Relaxed structures: Bi2Te3

In a sheet of Bi2Te3, one Te atom in 18 (site 2 of 3) was replaced by Cl, As or Br. All runs used one cell of 30 atoms, in which the atoms and the in-plane lattice relaxed.

A sheet of Bi2Te3, relaxed in r2SCAN:
30
Lattice="11.038 0 0 0 13.1699 0 0 0 18.7201" pbc="T T F"
Te 7.476 3.292 6.076
Te 7.476 7.682 6.076
Te 7.476 12.072 6.076
Te 0.121 1.097 7.399
Bi 5.918 1.097 7.424
Te 0.121 5.487 7.399
Bi 5.918 5.487 7.424
Te 0.121 9.877 7.399
Bi 5.918 9.877 7.424
Bi 9.431 3.292 8.589
Bi 9.431 7.682 8.589
Bi 9.431 12.072 8.589
Te 3.657 3.292 8.785
Te 3.657 7.682 8.785
Te 3.657 12.072 8.785
Te 7.381 1.097 9.935
Te 7.381 5.487 9.935
Te 7.381 9.877 9.935
Bi 1.607 1.097 10.131
Bi 1.607 5.487 10.131
Bi 1.607 9.877 10.131
Bi 5.12 3.292 11.296
Te 10.917 3.292 11.322
Bi 5.12 7.682 11.296
Te 10.917 7.682 11.322
Bi 5.12 12.072 11.296
Te 10.917 12.072 11.322
Te 3.562 1.097 12.644
Te 3.562 5.487 12.644
Te 3.562 9.877 12.644

A sheet of Bi2Te3, relaxed in HSE06:
30
Lattice="10.9954 0 0 0 13.1082 0 0 0 18.7201" pbc="T T F"
Te 7.449 3.277 6.088
Te 7.449 7.646 6.088
Te 7.449 12.016 6.088
Te 0.119 1.092 7.414
Bi 5.898 1.092 7.422
Te 0.119 5.462 7.414
Bi 5.898 5.462 7.422
Te 0.119 9.831 7.414
Bi 5.898 9.831 7.422
Bi 9.395 3.277 8.589
Bi 9.395 7.646 8.589
Bi 9.395 12.016 8.589
Te 3.652 3.277 8.8
Te 3.652 7.646 8.8
Te 3.652 12.016 8.8
Te 7.344 1.092 9.92
Te 7.344 5.462 9.92
Te 7.344 9.831 9.92
Bi 1.601 1.092 10.131
Bi 1.601 5.462 10.131
Bi 1.601 9.831 10.131
Bi 5.098 3.277 11.298
Te 10.876 3.277 11.306
Bi 5.098 7.646 11.298
Te 10.876 7.646 11.306
Bi 5.098 12.016 11.298
Te 10.876 12.016 11.306
Te 3.546 1.092 12.632
Te 3.546 5.462 12.632
Te 3.546 9.831 12.632

Cl substituting for Te (site 2 of 3) in a sheet of Bi2Te3, 1 in 18, relaxed in r2SCAN:
30
Lattice="11.0543 0 0 0 13.3204 0 0 0 18.7201" pbc="T T F"
Te 7.455 3.355 6.141
Te 7.455 12.185 6.141
Te 7.454 7.77 6.185
Bi 5.896 1.11 7.424
Te 0.051 5.539 7.437
Bi 5.853 5.559 7.425
Te 0.051 10.001 7.437
Bi 5.853 9.981 7.425
Te 0.082 1.11 7.487
Bi 9.411 3.344 8.65
Bi 9.53 7.77 8.615
Bi 9.411 12.196 8.65
Te 3.647 3.336 8.753
Te 3.638 7.77 8.782
Te 3.647 12.205 8.753
Te 7.37 1.11 9.941
Te 7.291 5.517 10.006
Te 7.291 10.024 10.006
Bi 1.589 1.11 10.095
Bi 1.624 5.543 10.164
Bi 1.624 9.997 10.164
Bi 5.26 3.45 11.161
Bi 5.26 12.09 11.161
Te 10.974 3.328 11.337
Bi 5.102 7.77 11.318
Te 10.974 12.213 11.337
Te 11.003 7.77 11.355
Cl 3.803 1.11 12.237
Te 3.609 5.519 12.609
Te 3.609 10.021 12.609

Cl substituting for Te (site 2 of 3) in a sheet of Bi2Te3, 1 in 18, relaxed in PBEsol:
30
Lattice="10.7777 0 0 0 13.1479 0 0 0 18.7201" pbc="T T F"
Te 7.254 3.312 6.151
Te 7.254 7.67 6.171
Te 7.254 12.027 6.151
Te 0.111 5.456 7.427
Te 0.111 9.884 7.427
Te 0.147 1.096 7.496
Bi 5.699 1.096 7.464
Bi 5.664 5.494 7.46
Bi 5.664 9.846 7.46
Bi 9.171 3.299 8.627
Bi 9.274 7.67 8.578
Bi 9.171 12.04 8.627
Te 3.526 3.293 8.753
Te 3.511 7.67 8.768
Te 3.526 12.046 8.753
Te 7.22 1.096 9.957
Te 7.169 5.478 10.003
Te 7.169 9.861 10.003
Bi 1.559 1.096 10.133
Bi 1.573 5.473 10.175
Bi 1.573 9.866 10.175
Bi 5.165 3.4 11.147
Bi 5.165 11.939 11.147
Te 10.636 3.287 11.341
Bi 5.017 7.67 11.284
Te 10.65 7.67 11.344
Te 10.636 12.052 11.341
Cl 3.748 1.096 12.235
Te 3.525 5.449 12.602
Te 3.525 9.89 12.602

Cl substituting for Te (site 2 of 3) in a sheet of Bi2Te3, 1 in 18, relaxed in HSE06:
30
Lattice="10.9999 0 0 0 13.2601 0 0 0 18.7201" pbc="T T F"
Te 7.419 3.335 6.13
Te 7.419 12.135 6.13
Te 7.408 7.735 6.182
Bi 5.865 1.105 7.393
Bi 5.833 5.523 7.415
Bi 5.833 9.947 7.415
Te 0.109 1.105 7.524
Te 0.052 5.526 7.455
Te 0.052 9.944 7.455
Bi 9.359 3.33 8.642
Bi 9.455 7.735 8.623
Bi 9.359 12.14 8.642
Te 3.637 3.311 8.781
Te 3.639 7.735 8.81
Te 3.637 12.159 8.781
Te 7.321 1.105 9.905
Te 7.246 5.482 9.978
Te 7.246 9.988 9.978
Bi 1.586 1.105 10.121
Bi 1.621 5.515 10.161
Bi 1.621 9.956 10.161
Bi 5.23 3.431 11.181
Bi 5.23 12.039 11.181
Te 10.901 3.321 11.316
Bi 5.077 7.735 11.325
Te 10.947 7.735 11.331
Te 10.901 12.149 11.316
Cl 3.813 1.105 12.268
Te 3.59 5.494 12.601
Te 3.59 9.976 12.601

As substituting for Te (site 2 of 3) in a sheet of Bi2Te3, 1 in 18, relaxed in r2SCAN:
30
Lattice="10.9206 0 0 0 13.0421 0 0 0 18.7201" pbc="T T F"
Te 7.429 3.253 6.024
Te 7.422 7.608 6.001
Te 7.429 11.962 6.024
Te 0.191 1.087 7.335
Bi 5.847 1.087 7.384
Te 0.207 5.425 7.369
Bi 5.864 5.426 7.375
Te 0.207 9.791 7.369
Bi 5.864 9.79 7.375
Bi 9.385 3.242 8.524
Bi 9.322 7.608 8.542
Bi 9.385 11.973 8.524
Te 3.638 3.262 8.84
Te 3.638 11.954 8.84
Te 3.632 7.608 8.863
Te 7.326 1.087 9.877
Te 7.346 5.445 9.864
Te 7.346 9.771 9.864
Bi 1.582 5.432 10.16
Bi 1.582 9.784 10.16
Bi 1.641 1.087 10.282
Te 10.751 3.252 11.334
Te 10.729 7.608 11.315
Te 10.751 11.963 11.334
Bi 4.951 3.104 11.45
Bi 5.072 7.608 11.386
Bi 4.951 12.112 11.45
As 3.374 1.087 12.531
Te 3.474 5.421 12.704
Te 3.474 9.795 12.704

As substituting for Te (site 2 of 3) in a sheet of Bi2Te3, 1 in 18, relaxed in PBEsol:
30
Lattice="10.5378 0 0 0 12.871 0 0 0 18.7201" pbc="T T F"
Te 7.15 3.211 6.003
Te 7.132 7.508 5.992
Te 7.15 11.805 6.003
Te 0.319 1.073 7.364
Bi 5.579 1.073 7.387
Bi 5.576 5.347 7.384
Te 0.298 5.368 7.369
Te 0.298 9.648 7.369
Bi 5.576 9.669 7.384
Bi 9.071 3.2 8.47
Bi 8.996 7.508 8.492
Bi 9.071 11.816 8.47
Te 3.461 3.203 8.84
Te 3.461 11.813 8.84
Te 3.476 7.508 8.865
Te 7.105 1.073 9.865
Te 7.096 5.352 9.854
Te 7.096 9.664 9.854
Bi 1.519 5.357 10.218
Bi 1.519 9.659 10.218
Bi 1.572 1.073 10.362
Te 10.256 3.22 11.337
Te 10.252 7.508 11.322
Te 10.256 11.796 11.337
Bi 4.857 3.064 11.426
Bi 4.982 7.508 11.354
Bi 4.857 11.953 11.426
As 3.319 1.073 12.582
Te 3.385 5.351 12.708
Te 3.385 9.665 12.708

As substituting for Te (site 2 of 3) in a sheet of Bi2Te3, 1 in 18, relaxed in HSE06:
30
Lattice="10.9959 0 0 0 13.0094 0 0 0 18.7201" pbc="T T F"
Te 7.512 3.245 6.109
Te 7.478 7.589 6.063
Te 7.512 11.932 6.109
Te 0.103 1.084 7.358
Bi 5.901 1.084 7.433
Te 0.146 5.406 7.402
Bi 5.936 5.421 7.43
Te 0.146 9.772 7.402
Bi 5.936 9.757 7.43
Bi 9.422 3.257 8.596
Bi 9.385 7.589 8.596
Bi 9.422 11.921 8.596
Te 3.657 3.254 8.781
Te 3.669 7.589 8.822
Te 3.657 11.923 8.781
Te 7.339 1.084 9.922
Te 7.389 5.429 9.915
Te 7.389 9.749 9.915
Bi 1.605 5.425 10.127
Bi 1.605 9.753 10.127
Bi 1.64 1.084 10.168
Te 10.909 3.237 11.327
Bi 5.084 7.589 11.342
Te 10.862 7.589 11.304
Te 10.909 11.941 11.327
Bi 4.966 3.109 11.356
Bi 4.966 12.069 11.356
As 3.379 1.084 12.412
Te 3.507 5.405 12.647
Te 3.507 9.773 12.647

Br substituting for Te (site 2 of 3) in a sheet of Bi2Te3, 1 in 18, relaxed in r2SCAN:
30
Lattice="11.0526 0 0 0 13.3276 0 0 0 18.7201" pbc="T T F"
Te 7.447 3.355 6.133
Te 7.447 12.194 6.133
Te 7.448 7.774 6.169
Bi 5.889 1.111 7.426
Te 0.056 5.539 7.426
Bi 5.847 5.564 7.413
Te 0.056 10.01 7.426
Bi 5.847 9.985 7.413
Te 0.078 1.111 7.475
Bi 9.405 3.345 8.637
Bi 9.531 7.774 8.593
Bi 9.405 12.204 8.637
Te 3.658 3.334 8.766
Te 3.641 7.774 8.773
Te 3.658 12.214 8.766
Te 7.37 1.111 9.94
Te 7.302 5.532 9.989
Te 7.302 10.017 9.989
Bi 1.573 1.111 10.093
Bi 1.625 5.547 10.155
Bi 1.625 10.002 10.155
Bi 5.28 3.478 11.168
Bi 5.28 12.071 11.168
Te 10.968 3.335 11.328
Bi 5.11 7.774 11.309
Te 11.001 7.774 11.341
Te 10.968 12.214 11.328
Br 3.745 1.111 12.439
Te 3.613 5.534 12.606
Te 3.613 10.014 12.606

Br substituting for Te (site 2 of 3) in a sheet of Bi2Te3, 1 in 18, relaxed in PBEsol:
30
Lattice="10.7768 0 0 0 13.1594 0 0 0 18.7201" pbc="T T F"
Te 7.248 3.313 6.145
Te 7.248 12.04 6.145
Te 7.248 7.676 6.157
Te 0.116 5.455 7.418
Te 0.116 9.898 7.418
Te 0.138 1.097 7.48
Bi 5.694 1.097 7.464
Bi 5.663 5.499 7.453
Bi 5.663 9.854 7.453
Bi 9.166 3.301 8.618
Bi 9.277 7.676 8.557
Bi 9.166 12.052 8.618
Te 3.536 3.294 8.765
Te 3.512 7.676 8.76
Te 3.536 12.059 8.765
Te 7.217 1.097 9.957
Te 7.182 5.494 9.988
Te 7.182 9.859 9.988
Bi 1.544 1.097 10.123
Bi 1.574 5.478 10.167
Bi 1.574 9.874 10.167
Bi 5.184 3.426 11.153
Bi 5.184 11.927 11.153
Te 10.635 3.293 11.333
Bi 5.023 7.676 11.274
Te 10.649 7.676 11.329
Te 10.635 12.06 11.333
Br 3.687 1.097 12.425
Te 3.528 5.465 12.599
Te 3.528 9.888 12.599

Br substituting for Te (site 2 of 3) in a sheet of Bi2Te3, 1 in 18, relaxed in HSE06:
30
Lattice="11.0089 0 0 0 13.229 0 0 0 18.7201" pbc="T T F"
Te 7.418 3.327 6.123
Te 7.418 12.106 6.123
Te 7.412 7.717 6.168
Bi 5.858 1.102 7.396
Te 0.059 5.512 7.442
Bi 5.815 5.515 7.393
Te 0.059 9.922 7.442
Bi 5.815 9.919 7.393
Te 0.101 1.102 7.507
Bi 9.36 3.322 8.626
Bi 9.468 7.717 8.595
Bi 9.36 12.112 8.626
Te 3.656 3.302 8.795
Te 3.652 7.717 8.807
Te 3.656 12.131 8.795
Te 7.328 1.102 9.903
Te 7.255 5.483 9.956
Te 7.255 9.951 9.956
Bi 1.573 1.102 10.119
Bi 1.628 5.506 10.16
Bi 1.628 9.928 10.16
Bi 5.268 3.451 11.188
Bi 5.268 11.983 11.188
Te 10.908 3.318 11.309
Bi 5.104 7.717 11.329
Te 10.957 7.717 11.324
Te 10.908 12.116 11.309
Br 3.751 1.102 12.462
Te 3.599 5.494 12.603
Te 3.599 9.94 12.603
